Relaxed structures from a DFT study of Ti on Mo's site beside a vacancy of Se in free-standing monolayer 2H-MoSe2

They can include metastable forms and reference structures, such as a clean host or a free molecule. Learned potentials proposed many of the starting structures, and made any amorphous part.

A slab (Mo35Se71Ti, charge +1, net moment 1 μB), relaxed in r2SCAN+rVV10:
107
Lattice="19.822 0 0 -9.911 17.1663 0 0 0 19" pbc="T T F"
Se -8.175 16.126 7.75
Se 3.351 1.934 7.841
Se 16.471 1.935 7.84
Se -1.697 4.813 7.843
Se 1.698 4.813 7.843
Se 8.174 16.126 7.75
Se 6.631 1.921 7.897
Se 9.911 1.914 7.916
Se 13.191 1.922 7.897
Se 4.973 4.787 7.919
Se 8.265 4.779 7.925
Se 11.557 4.779 7.926
Se 14.849 4.787 7.919
Se -3.316 7.643 7.916
Se 0 7.624 7.917
Se 3.316 7.644 7.915
Se 6.613 7.634 7.927
Se 9.911 7.628 7.93
Se 13.209 7.634 7.927
Se -4.948 10.478 7.918
Se -1.651 10.486 7.916
Se 1.651 10.487 7.916
Se 4.948 10.478 7.917
Se 8.254 10.472 7.917
Se 11.569 10.472 7.917
Se -6.584 13.309 7.89
Se -3.293 13.341 7.905
Se 0 13.344 7.912
Se 3.293 13.341 7.905
Se 6.585 13.309 7.889
Se 9.913 13.308 7.876
Se -4.917 16.204 7.876
Se -1.641 16.211 7.905
Se 1.641 16.211 7.904
Se 4.917 16.205 7.875
Se 0.001 1.851 8.185
Ti 9.911 16.86 9.336
Mo 3.313 0.02 9.481
Mo 16.509 0.021 9.481
Mo 1.732 2.961 9.477
Mo 18.091 2.96 9.476
Mo 0 5.668 9.539
Mo -4.953 14.303 9.548
Mo 4.953 14.303 9.547
Mo 8.254 14.282 9.514
Mo 11.569 14.284 9.515
Mo 6.614 0.01 9.551
Mo 9.911 0.002 9.569
Mo 13.207 0.011 9.551
Mo 4.968 2.86 9.551
Mo 8.262 2.866 9.576
Mo 11.56 2.866 9.576
Mo 14.854 2.86 9.551
Mo -3.298 5.736 9.573
Mo 3.298 5.737 9.573
Mo 6.613 5.731 9.585
Mo 9.911 5.725 9.589
Mo 13.209 5.73 9.585
Mo -1.658 8.577 9.573
Mo 1.659 8.578 9.572
Mo 4.957 8.582 9.585
Mo 8.262 8.582 9.588
Mo 11.56 8.581 9.588
Mo 14.865 8.582 9.586
Mo -6.598 11.43 9.572
Mo -3.302 11.441 9.575
Mo 0 11.439 9.574
Mo 3.303 11.442 9.574
Mo 6.598 11.43 9.571
Mo 9.911 11.436 9.565
Mo -1.65 14.305 9.567
Mo 1.651 14.305 9.566
Se -8.282 16.26 11.132
Se 8.28 16.257 11.13
Se 3.258 1.912 11.169
Se 6.604 1.906 11.222
Se 9.911 1.905 11.233
Se 13.218 1.906 11.222
Se 16.565 1.913 11.168
Se -1.639 4.743 11.218
Se 1.64 4.744 11.219
Se 4.954 4.762 11.221
Se 8.259 4.767 11.244
Se 11.563 4.767 11.244
Se 14.868 4.762 11.222
Se -3.302 7.63 11.241
Se 0 7.59 11.205
Se 3.302 7.63 11.24
Se 6.609 7.633 11.248
Se 13.213 7.632 11.249
Se -4.951 10.493 11.24
Se -1.65 10.485 11.233
Se 1.651 10.486 11.232
Se 4.951 10.493 11.24
Se 8.259 10.497 11.235
Se 11.563 10.496 11.236
Se -6.615 13.36 11.205
Se -3.31 13.36 11.222
Se 0.001 13.352 11.227
Se 3.311 13.36 11.222
Se 6.616 13.36 11.204
Se 9.912 13.368 11.19
Se -4.978 16.234 11.179
Se -1.659 16.216 11.221
Se 1.658 16.216 11.221
Se 4.978 16.234 11.179
Se 9.911 7.63 11.25

A slab (Mo35Se71Ti, charge +1, net moment 3 μB), relaxed in r2SCAN+rVV10:
107
Lattice="19.822 0 0 -9.911 17.1663 0 0 0 19" pbc="T T F"
Se 3.317 1.923 7.834
Se 16.504 1.923 7.836
Se -1.682 4.808 7.812
Se 1.68 4.808 7.811
Se -8.201 16.163 7.779
Se 8.199 16.164 7.78
Se -0.001 1.908 7.938
Se 6.617 1.919 7.883
Se 9.911 1.914 7.896
Se 13.205 1.919 7.885
Se 4.962 4.779 7.889
Se 8.262 4.774 7.901
Se 11.56 4.774 7.901
Se 14.858 4.779 7.89
Se -3.314 7.637 7.889
Se -0.001 7.637 7.884
Se 3.313 7.638 7.888
Se 6.61 7.631 7.898
Se 9.911 7.627 7.9
Se 13.21 7.631 7.899
Se -4.952 10.482 7.892
Se -1.653 10.491 7.891
Se 1.651 10.491 7.891
Se 4.95 10.483 7.891
Se 8.255 10.478 7.893
Se 11.566 10.478 7.893
Se -6.596 13.324 7.877
Se -3.297 13.345 7.888
Se 0 13.35 7.891
Se 3.296 13.345 7.888
Se 6.594 13.324 7.877
Se 9.91 13.325 7.858
Se -4.921 16.204 7.863
Se -1.644 16.214 7.89
Se 1.643 16.214 7.891
Se 4.92 16.204 7.865
Ti 9.911 17.007 9.361
Mo 3.323 0.002 9.488
Mo 6.609 0.009 9.538
Mo 13.212 0.009 9.54
Mo 16.497 0.002 9.49
Mo 4.946 2.861 9.532
Mo 14.875 2.862 9.535
Mo -1.669 2.96 9.456
Mo 1.668 2.96 9.454
Mo -3.295 5.722 9.543
Mo -0.001 5.684 9.506
Mo 3.293 5.722 9.541
Mo -1.657 8.579 9.545
Mo 1.655 8.58 9.544
Mo -6.6 11.433 9.548
Mo 6.599 11.433 9.548
Mo 9.91 11.443 9.542
Mo -4.955 14.307 9.534
Mo -1.652 14.305 9.549
Mo 1.65 14.305 9.549
Mo 4.954 14.307 9.535
Mo 8.266 14.292 9.508
Mo 11.555 14.293 9.507
Mo 9.91 0.006 9.552
Mo 8.258 2.864 9.554
Mo 11.563 2.864 9.555
Mo 6.604 5.726 9.556
Mo 9.91 5.725 9.561
Mo 13.216 5.725 9.557
Mo 4.955 8.582 9.555
Mo 8.26 8.58 9.558
Mo 11.56 8.58 9.559
Mo 14.865 8.582 9.556
Mo -3.305 11.441 9.551
Mo -0.001 11.442 9.55
Mo 3.303 11.441 9.551
Se 3.229 1.912 11.14
Se 16.591 1.912 11.143
Se -8.283 16.262 11.123
Se 8.283 16.262 11.124
Se 6.592 1.911 11.201
Se 9.91 1.909 11.214
Se 13.228 1.911 11.203
Se -1.623 4.743 11.194
Se 1.622 4.743 11.192
Se 4.945 4.764 11.198
Se 8.255 4.769 11.216
Se 11.564 4.769 11.217
Se 14.876 4.764 11.2
Se -3.3 7.625 11.207
Se 0 7.601 11.181
Se 3.299 7.625 11.206
Se 6.606 7.63 11.217
Se 9.91 7.63 11.221
Se 13.214 7.631 11.218
Se -4.954 10.491 11.214
Se -1.651 10.485 11.207
Se 1.65 10.485 11.207
Se 4.952 10.49 11.214
Se 8.259 10.494 11.208
Se 11.562 10.495 11.208
Se -6.62 13.359 11.186
Se -3.31 13.355 11.203
Se -0.001 13.351 11.208
Se 3.309 13.355 11.203
Se 6.619 13.359 11.186
Se 9.91 13.365 11.183
Se -4.966 16.224 11.18
Se -1.657 16.216 11.204
Se 1.655 16.216 11.205
Se 4.964 16.223 11.182

A slab (Mo35Se71Ti, charge +1, net moment 5 μB), relaxed in r2SCAN+rVV10:
107
Lattice="19.822 0 0 -9.911 17.1663 0 0 0 19" pbc="T T F"
Se 3.375 1.884 7.781
Se 16.446 1.884 7.782
Se -1.667 4.853 7.781
Se 1.666 4.853 7.781
Se -8.215 16.166 7.821
Se 8.214 16.166 7.821
Se 0 1.928 7.945
Se 6.634 1.909 7.874
Se 9.911 1.908 7.888
Se 13.187 1.909 7.874
Se 4.972 4.781 7.868
Se 8.268 4.773 7.891
Se 11.554 4.773 7.891
Se 14.849 4.781 7.868
Se 6.613 7.636 7.893
Se 9.911 7.633 7.899
Se 13.208 7.636 7.894
Se -3.319 7.654 7.876
Se 0 7.666 7.868
Se 3.318 7.654 7.876
Se -4.955 10.491 7.893
Se -1.652 10.5 7.89
Se 1.652 10.5 7.89
Se 4.955 10.492 7.893
Se 8.259 10.485 7.9
Se 11.562 10.485 7.9
Se -6.591 13.324 7.88
Se -3.294 13.342 7.891
Se 3.294 13.342 7.891
Se 6.59 13.324 7.88
Se 9.911 13.339 7.879
Se 0 13.35 7.892
Se -4.912 16.191 7.864
Se -1.638 16.207 7.886
Se 1.637 16.207 7.886
Se 4.911 16.191 7.864
Mo 1.783 2.94 9.381
Mo 18.038 2.94 9.381
Ti 9.911 17.083 9.411
Mo 6.621 0.001 9.535
Mo 9.911 0.003 9.55
Mo 13.201 0.001 9.535
Mo 4.955 2.854 9.51
Mo 8.264 2.862 9.547
Mo 11.558 2.862 9.547
Mo 14.867 2.854 9.51
Mo -3.298 5.728 9.51
Mo 0 5.733 9.492
Mo 3.298 5.728 9.51
Mo 6.61 5.723 9.543
Mo 13.211 5.723 9.544
Mo -1.656 8.586 9.538
Mo 1.656 8.586 9.538
Mo -8.244 14.282 9.527
Mo -4.95 14.302 9.54
Mo 4.95 14.302 9.54
Mo 8.243 14.282 9.527
Mo -6.571 17.162 9.492
Mo 6.57 17.162 9.493
Mo 9.911 5.726 9.555
Mo -4.958 8.588 9.551
Mo 4.958 8.588 9.551
Mo 8.259 8.581 9.559
Mo 11.562 8.581 9.559
Mo -6.603 11.438 9.555
Mo -3.303 11.44 9.554
Mo 0 11.446 9.553
Mo 3.302 11.44 9.554
Mo 6.603 11.438 9.555
Mo 9.911 11.45 9.554
Mo -1.649 14.304 9.551
Mo 1.648 14.304 9.551
Se 3.251 1.903 11.145
Se 16.57 1.903 11.146
Se -1.628 4.724 11.143
Se 1.627 4.725 11.142
Se -8.267 16.26 11.134
Se 8.267 16.259 11.134
Se 6.594 1.912 11.19
Se 9.911 1.909 11.21
Se 13.227 1.912 11.19
Se 4.94 4.76 11.174
Se 8.256 4.768 11.209
Se 11.565 4.768 11.209
Se 14.881 4.76 11.175
Se -3.301 7.615 11.194
Se 0 7.617 11.181
Se 3.3 7.615 11.194
Se 6.603 7.624 11.211
Se 9.911 7.629 11.219
Se 13.218 7.624 11.212
Se -4.953 10.488 11.217
Se -1.65 10.484 11.21
Se 1.65 10.484 11.209
Se 4.952 10.488 11.216
Se 8.26 10.492 11.215
Se 11.562 10.492 11.215
Se -6.604 13.354 11.204
Se -3.304 13.352 11.208
Se 0 13.352 11.213
Se 3.304 13.352 11.208
Se 6.603 13.354 11.204
Se 9.911 13.371 11.195
Se -4.95 16.219 11.183
Se -1.652 16.216 11.206
Se 1.651 16.216 11.207
Se 4.95 16.219 11.183

A slab (Mo35Se71Ti, charge +1, net moment 3 μB), relaxed in HSE06:
107
Lattice="19.6876 0 0 -9.8438 17.05 0 0 0 19" pbc="T T F"
Se 3.299 1.908 7.85
Se 16.388 1.908 7.848
Se -1.671 4.779 7.817
Se 1.671 4.779 7.818
Se -8.133 16.05 7.781
Se 8.133 16.05 7.781
Se 0 1.897 7.938
Se 6.575 1.905 7.895
Se 9.843 1.901 7.908
Se 13.112 1.905 7.895
Se 4.93 4.75 7.9
Se 8.206 4.743 7.914
Se 11.481 4.743 7.913
Se 14.757 4.75 7.899
Se -3.292 7.588 7.9
Se 0 7.587 7.896
Se 3.292 7.588 7.901
Se 6.566 7.58 7.911
Se 9.844 7.576 7.913
Se 13.121 7.58 7.91
Se -4.917 10.412 7.903
Se -1.64 10.421 7.903
Se 1.64 10.421 7.903
Se 4.917 10.411 7.903
Se 8.199 10.406 7.904
Se 11.489 10.406 7.904
Se -6.548 13.232 7.885
Se 6.548 13.232 7.884
Se 9.844 13.232 7.864
Se -3.273 13.253 7.9
Se 0 13.259 7.904
Se 3.273 13.253 7.9
Se -4.879 16.091 7.87
Se -1.631 16.104 7.902
Se 1.63 16.104 7.902
Se 4.879 16.091 7.87
Ti 9.844 16.87 9.351
Mo 6.565 0.007 9.544
Mo 13.122 0.007 9.543
Mo 4.918 2.847 9.536
Mo 14.77 2.847 9.535
Mo -1.657 2.951 9.455
Mo 1.656 2.951 9.456
Mo 0 5.645 9.509
Mo -3.271 5.684 9.545
Mo 3.271 5.684 9.545
Mo -1.645 8.522 9.549
Mo 1.645 8.522 9.549
Mo 9.844 11.365 9.544
Mo -4.921 14.212 9.537
Mo 4.921 14.212 9.537
Mo 8.211 14.19 9.506
Mo 11.476 14.191 9.506
Mo -6.529 17.045 9.492
Mo 6.528 17.046 9.491
Mo 9.844 0.006 9.558
Mo 8.203 2.845 9.56
Mo 11.485 2.845 9.56
Mo 6.56 5.688 9.562
Mo 9.844 5.687 9.567
Mo 13.127 5.688 9.561
Mo -4.923 8.524 9.56
Mo 4.923 8.524 9.561
Mo 8.204 8.522 9.564
Mo 11.483 8.522 9.563
Mo -6.555 11.357 9.551
Mo -3.281 11.363 9.556
Mo 0 11.364 9.556
Mo 3.281 11.363 9.556
Mo 6.555 11.357 9.551
Mo -1.64 14.208 9.554
Mo 1.639 14.208 9.554
Se 3.215 1.897 11.134
Se 16.472 1.898 11.133
Se -8.224 16.149 11.118
Se 8.223 16.149 11.117
Se 6.549 1.898 11.2
Se 9.844 1.897 11.212
Se 13.139 1.898 11.199
Se -1.612 4.715 11.193
Se 1.611 4.715 11.193
Se 4.912 4.733 11.198
Se 8.2 4.737 11.215
Se 11.487 4.737 11.214
Se 14.775 4.733 11.197
Se 0 7.549 11.177
Se -3.277 7.574 11.204
Se 3.277 7.574 11.204
Se 6.562 7.58 11.216
Se 9.844 7.58 11.219
Se 13.126 7.579 11.216
Se -4.921 10.42 11.211
Se -1.64 10.414 11.205
Se 1.639 10.414 11.205
Se 4.92 10.42 11.211
Se 8.204 10.425 11.205
Se 11.483 10.425 11.205
Se -6.577 13.27 11.181
Se -3.288 13.265 11.2
Se 0 13.261 11.206
Se 3.288 13.265 11.2
Se 6.576 13.27 11.181
Se 9.844 13.276 11.175
Se -4.927 16.11 11.182
Se -1.644 16.107 11.203
Se 1.644 16.107 11.203
Se 4.927 16.111 11.181

A slab (Mo35Se71Ti, charge +1, net moment 1 μB), relaxed in HSE06:
107
Lattice="19.6876 0 0 -9.8438 17.05 0 0 0 19" pbc="T T F"
Se 16.377 1.905 7.845
Se -1.664 4.79 7.811
Se 1.681 4.778 7.835
Se -8.135 16.041 7.774
Se 8.12 16.038 7.768
Se 3.308 1.921 7.858
Se 6.58 1.908 7.9
Se 9.845 1.902 7.918
Se 13.109 1.905 7.901
Se 8.21 4.745 7.926
Se 11.483 4.743 7.924
Se 4.938 4.752 7.912
Se 14.757 4.75 7.907
Se -3.291 7.592 7.909
Se 0.002 7.588 7.905
Se 3.294 7.588 7.912
Se 6.57 7.581 7.922
Se 9.847 7.575 7.926
Se 13.123 7.58 7.922
Se -4.918 10.413 7.916
Se -1.643 10.423 7.913
Se 1.638 10.42 7.912
Se 4.915 10.407 7.912
Se 8.201 10.403 7.914
Se 11.492 10.404 7.915
Se -6.551 13.232 7.895
Se 6.541 13.223 7.886
Se 9.846 13.225 7.871
Se -3.277 13.255 7.91
Se -0.004 13.259 7.913
Se 3.268 13.25 7.905
Se -4.883 16.094 7.875
Se -1.633 16.105 7.91
Se 1.627 16.103 7.909
Se 4.875 16.088 7.873
Se 0.01 1.879 7.983
Ti 9.827 16.831 9.339
Mo -1.673 2.958 9.446
Mo 3.306 0.007 9.488
Mo 6.563 0.011 9.549
Mo 13.12 0.005 9.548
Mo 4.929 2.848 9.544
Mo 14.77 2.843 9.539
Mo 1.664 2.949 9.465
Mo 0.003 5.643 9.516
Mo -3.265 5.684 9.548
Mo -4.926 14.216 9.546
Mo 4.918 14.208 9.54
Mo 8.205 14.181 9.506
Mo 11.472 14.198 9.512
Mo 6.53 17.044 9.491
Mo 9.843 0.006 9.565
Mo 8.204 2.845 9.57
Mo 11.486 2.844 9.569
Mo 3.274 5.687 9.56
Mo 6.565 5.691 9.574
Mo 9.848 5.686 9.58
Mo 13.13 5.687 9.571
Mo -4.922 8.524 9.572
Mo -1.645 8.524 9.558
Mo 1.647 8.522 9.559
Mo 4.925 8.523 9.572
Mo 8.207 8.522 9.576
Mo 11.485 8.522 9.577
Mo -6.556 11.358 9.564
Mo -3.283 11.366 9.567
Mo -0.002 11.365 9.565
Mo 3.279 11.362 9.564
Mo 6.553 11.354 9.558
Mo 9.847 11.363 9.554
Mo -1.643 14.21 9.563
Mo 1.637 14.208 9.561
Se 3.219 1.908 11.142
Se 16.477 1.892 11.138
Se 8.217 16.134 11.117
Se -8.237 16.172 11.121
Se 6.554 1.897 11.21
Se 9.845 1.896 11.221
Se 13.142 1.896 11.206
Se -1.608 4.708 11.198
Se 1.616 4.72 11.199
Se 4.919 4.732 11.208
Se 8.204 4.737 11.226
Se 11.492 4.736 11.226
Se 14.783 4.729 11.202
Se 0 7.546 11.185
Se -3.274 7.57 11.212
Se 3.279 7.576 11.217
Se 6.565 7.582 11.229
Se 9.847 7.579 11.232
Se 13.129 7.577 11.228
Se -4.92 10.422 11.223
Se -1.641 10.415 11.215
Se 1.638 10.415 11.215
Se 4.919 10.421 11.22
Se 8.204 10.426 11.214
Se 11.484 10.425 11.218
Se -6.582 13.277 11.191
Se -3.292 13.269 11.21
Se -0.002 13.262 11.214
Se 3.287 13.265 11.206
Se 6.573 13.267 11.186
Se 9.84 13.278 11.179
Se -4.938 16.121 11.184
Se -1.648 16.109 11.21
Se 1.644 16.106 11.21
Se 4.929 16.109 11.182

A slab (Mo35Se71Ti, net moment 2 μB), relaxed in HSE06:
107
Lattice="19.6876 0 0 -9.8438 17.05 0 0 0 19" pbc="T T F"
Se 1.675 4.743 7.845
Se -1.662 4.782 7.813
Se -8.158 16.05 7.773
Se 8.152 16.06 7.815
Se 0.006 1.881 7.916
Se 3.306 1.926 7.851
Se 6.574 1.904 7.905
Se 9.843 1.9 7.92
Se 13.114 1.901 7.903
Se 16.387 1.898 7.851
Se 4.934 4.749 7.912
Se 8.208 4.743 7.924
Se 11.483 4.741 7.924
Se 14.76 4.745 7.906
Se -3.289 7.589 7.906
Se 0.005 7.583 7.899
Se 3.29 7.583 7.907
Se 6.567 7.58 7.922
Se 9.845 7.577 7.926
Se 13.123 7.58 7.92
Se -4.919 10.416 7.915
Se -1.642 10.422 7.909
Se 1.639 10.42 7.91
Se 4.917 10.411 7.913
Se 8.201 10.41 7.916
Se 11.489 10.41 7.917
Se -6.551 13.241 7.896
Se 6.549 13.236 7.893
Se 9.849 13.239 7.885
Se -3.279 13.259 7.909
Se -0.004 13.259 7.912
Se 3.271 13.252 7.907
Se -4.909 16.106 7.89
Se -1.638 16.104 7.909
Se 1.628 16.102 7.91
Se 4.881 16.086 7.877
Mo -1.647 2.94 9.439
Ti 9.907 16.912 9.378
Mo 3.272 0.04 9.496
Mo 13.121 0.003 9.55
Mo 4.921 2.847 9.547
Mo 14.774 2.842 9.538
Mo 1.658 2.881 9.466
Mo 0.001 5.645 9.511
Mo -3.266 5.682 9.544
Mo -4.928 14.213 9.547
Mo 4.916 14.208 9.545
Mo 8.204 14.191 9.519
Mo 11.485 14.199 9.522
Mo 6.531 17.036 9.499
Mo 6.563 0.006 9.551
Mo 9.84 0.002 9.565
Mo 8.202 2.846 9.569
Mo 11.488 2.842 9.568
Mo 3.272 5.686 9.553
Mo 6.565 5.689 9.572
Mo 9.846 5.685 9.577
Mo 13.131 5.686 9.568
Mo -4.92 8.524 9.568
Mo -1.641 8.522 9.553
Mo 1.646 8.52 9.554
Mo 4.919 8.522 9.569
Mo 8.204 8.525 9.574
Mo 11.487 8.524 9.574
Mo -6.557 11.363 9.563
Mo -3.28 11.366 9.563
Mo -0.002 11.363 9.561
Mo 3.279 11.363 9.562
Mo 6.554 11.36 9.561
Mo 9.845 11.366 9.557
Mo -1.643 14.21 9.561
Mo 1.637 14.207 9.56
Se 16.489 1.891 11.134
Se 8.227 16.15 11.114
Se 3.223 1.905 11.157
Se 6.55 1.894 11.208
Se 9.844 1.894 11.218
Se 13.146 1.895 11.204
Se -1.603 4.702 11.187
Se 1.613 4.692 11.176
Se 4.913 4.734 11.205
Se 8.202 4.737 11.224
Se 11.493 4.735 11.222
Se 14.786 4.728 11.199
Se 0.003 7.543 11.18
Se -3.271 7.567 11.206
Se 3.273 7.57 11.213
Se 6.56 7.581 11.224
Se 9.845 7.581 11.227
Se 13.131 7.577 11.223
Se -4.919 10.422 11.217
Se -1.639 10.412 11.21
Se 1.638 10.412 11.21
Se 4.918 10.42 11.217
Se 8.203 10.428 11.215
Se 11.485 10.427 11.216
Se -6.575 13.278 11.196
Se -3.292 13.27 11.207
Se -0.003 13.26 11.211
Se 3.284 13.263 11.207
Se 6.572 13.271 11.193
Se 9.848 13.281 11.184
Se -4.956 16.128 11.174
Se -1.651 16.105 11.211
Se 1.642 16.104 11.208
Se 4.927 16.107 11.187
Se -8.239 16.16 11.155

A slab (Mo35Se71Ti, net moment 4 μB), relaxed in HSE06:
107
Lattice="19.6876 0 0 -9.8438 17.05 0 0 0 19" pbc="T T F"
Se 3.344 1.873 7.806
Se 16.344 1.874 7.807
Se -1.66 4.824 7.789
Se 1.659 4.825 7.788
Se -8.149 16.053 7.809
Se 8.148 16.052 7.807
Se 0 1.906 7.936
Se 6.589 1.893 7.882
Se 9.844 1.893 7.9
Se 13.099 1.894 7.883
Se 4.934 4.749 7.882
Se 8.209 4.739 7.903
Se 11.478 4.739 7.903
Se 14.753 4.749 7.883
Se -3.292 7.605 7.889
Se 0 7.605 7.889
Se 3.292 7.606 7.888
Se 6.567 7.584 7.905
Se 9.844 7.578 7.911
Se 13.121 7.584 7.906
Se -4.919 10.418 7.907
Se -1.64 10.429 7.904
Se 1.64 10.429 7.903
Se 4.919 10.419 7.906
Se 8.2 10.411 7.91
Se 11.487 10.412 7.91
Se -6.55 13.236 7.893
Se 6.55 13.236 7.893
Se 9.843 13.238 7.883
Se -3.272 13.251 7.903
Se 0 13.259 7.907
Se 3.271 13.251 7.903
Se -4.878 16.078 7.872
Se -1.629 16.096 7.899
Se 1.628 16.096 7.899
Se 4.877 16.078 7.872
Mo 1.741 2.94 9.39
Mo 17.948 2.939 9.392
Ti 9.843 16.916 9.388
Mo 6.571 0.001 9.539
Mo 13.116 0.001 9.539
Mo 4.928 2.833 9.512
Mo 8.206 2.84 9.549
Mo 11.481 2.841 9.55
Mo 14.759 2.833 9.513
Mo -3.276 5.696 9.517
Mo 0 5.676 9.499
Mo 3.275 5.697 9.516
Mo 6.563 5.685 9.547
Mo 13.124 5.685 9.547
Mo -1.646 8.532 9.545
Mo 1.646 8.531 9.545
Mo -4.916 14.205 9.543
Mo 4.916 14.205 9.543
Mo 8.205 14.19 9.522
Mo 11.483 14.19 9.522
Mo -6.519 17.036 9.495
Mo 6.519 17.037 9.495
Mo 9.844 0.001 9.553
Mo 9.844 5.683 9.558
Mo -4.923 8.527 9.556
Mo 4.923 8.527 9.556
Mo 8.204 8.522 9.561
Mo 11.484 8.522 9.562
Mo -6.555 11.359 9.557
Mo -3.28 11.365 9.559
Mo 0 11.367 9.559
Mo 3.279 11.365 9.559
Mo 6.555 11.359 9.557
Mo 9.844 11.365 9.553
Mo -1.639 14.206 9.556
Mo 1.638 14.207 9.556
Se 3.23 1.891 11.129
Se 16.457 1.891 11.131
Se 8.215 16.15 11.132
Se -8.216 16.151 11.13
Se 6.55 1.898 11.187
Se 9.844 1.896 11.204
Se 13.137 1.898 11.188
Se -1.623 4.7 11.151
Se 1.623 4.7 11.151
Se 4.904 4.727 11.169
Se 8.198 4.734 11.203
Se 11.489 4.734 11.203
Se 14.783 4.727 11.17
Se -3.277 7.567 11.193
Se 0 7.557 11.173
Se 3.277 7.567 11.193
Se 6.559 7.572 11.207
Se 9.844 7.575 11.212
Se 13.128 7.572 11.207
Se -4.919 10.417 11.212
Se -1.639 10.414 11.208
Se 1.639 10.414 11.208
Se 4.919 10.417 11.211
Se 8.203 10.42 11.208
Se 11.485 10.421 11.208
Se -6.57 13.268 11.192
Se -3.284 13.262 11.205
Se 0 13.261 11.209
Se 3.283 13.262 11.205
Se 6.57 13.268 11.191
Se 9.843 13.275 11.186
Se -4.919 16.106 11.182
Se -1.643 16.106 11.201
Se 1.642 16.106 11.202
Se 4.918 16.105 11.182

A slab (Mo35Se71Ti), relaxed in HSE06:
107
Lattice="19.6876 0 0 -9.8438 17.05 0 0 0 19" pbc="T T F"
Se 3.335 1.925 7.836
Se 16.352 1.925 7.836
Se -1.688 4.768 7.849
Se 1.689 4.768 7.849
Se -8.129 16.017 7.769
Se 8.128 16.017 7.769
Se 6.585 1.908 7.899
Se 9.844 1.903 7.917
Se 13.103 1.908 7.899
Se 4.94 4.759 7.918
Se 8.21 4.75 7.924
Se 11.479 4.75 7.924
Se 14.748 4.76 7.918
Se -3.291 7.592 7.913
Se 0.001 7.568 7.915
Se 3.292 7.592 7.913
Se 6.568 7.587 7.927
Se 9.844 7.585 7.933
Se 13.12 7.588 7.927
Se -4.914 10.411 7.92
Se -1.637 10.414 7.914
Se 1.639 10.414 7.914
Se 4.915 10.411 7.92
Se 8.201 10.414 7.92
Se 11.488 10.414 7.92
Se -6.531 13.222 7.885
Se 6.532 13.222 7.885
Se 9.844 13.245 7.903
Se -3.269 13.251 7.905
Se 0 13.255 7.912
Se 3.27 13.251 7.905
Se -4.893 16.099 7.884
Se -1.63 16.101 7.903
Se 1.63 16.101 7.902
Se 4.893 16.099 7.884
Se 0 1.834 8.161
Ti 9.845 16.765 9.365
Mo 3.288 0.045 9.479
Mo 6.574 0.008 9.544
Mo 13.114 0.008 9.544
Mo 16.398 0.046 9.479
Mo 4.934 2.846 9.543
Mo 14.755 2.847 9.543
Mo 1.722 2.912 9.467
Mo 17.966 2.912 9.467
Mo 0.001 5.631 9.53
Mo -8.158 14.19 9.517
Mo -4.918 14.201 9.542
Mo 4.919 14.201 9.541
Mo 8.159 14.189 9.517
Mo 9.844 0.001 9.56
Mo 8.205 2.851 9.567
Mo 11.483 2.851 9.567
Mo -3.276 5.701 9.562
Mo 3.277 5.7 9.562
Mo 6.57 5.695 9.575
Mo 9.844 5.69 9.58
Mo 13.118 5.696 9.576
Mo -4.919 8.525 9.577
Mo -1.645 8.518 9.563
Mo 1.646 8.518 9.563
Mo 4.921 8.525 9.576
Mo 8.202 8.532 9.581
Mo 11.487 8.532 9.581
Mo -6.551 11.361 9.566
Mo -3.274 11.364 9.566
Mo 0.001 11.36 9.565
Mo 3.275 11.363 9.566
Mo 6.552 11.361 9.566
Mo 9.844 11.365 9.561
Mo -1.639 14.209 9.558
Mo 1.639 14.209 9.558
Se -8.216 16.138 11.134
Se 8.215 16.138 11.133
Se 3.25 1.9 11.163
Se 6.56 1.894 11.204
Se 9.844 1.894 11.214
Se 13.128 1.894 11.204
Se 16.438 1.9 11.163
Se -1.63 4.703 11.192
Se 1.632 4.703 11.192
Se 4.921 4.736 11.205
Se 8.204 4.738 11.227
Se 11.485 4.738 11.227
Se 14.767 4.736 11.205
Se 0.001 7.536 11.189
Se -3.276 7.578 11.224
Se 3.278 7.578 11.224
Se 6.563 7.585 11.231
Se 9.844 7.586 11.231
Se 13.126 7.585 11.231
Se -4.914 10.424 11.222
Se -1.636 10.412 11.217
Se 1.637 10.412 11.216
Se 4.915 10.423 11.222
Se 8.204 10.435 11.222
Se 11.485 10.435 11.222
Se -6.555 13.268 11.203
Se -3.283 13.269 11.206
Se 0 13.262 11.209
Se 3.284 13.269 11.206
Se 6.556 13.268 11.203
Se 9.844 13.298 11.165
Se -4.948 16.127 11.159
Se -1.646 16.106 11.206
Se 1.646 16.106 11.206
Se 4.948 16.127 11.159
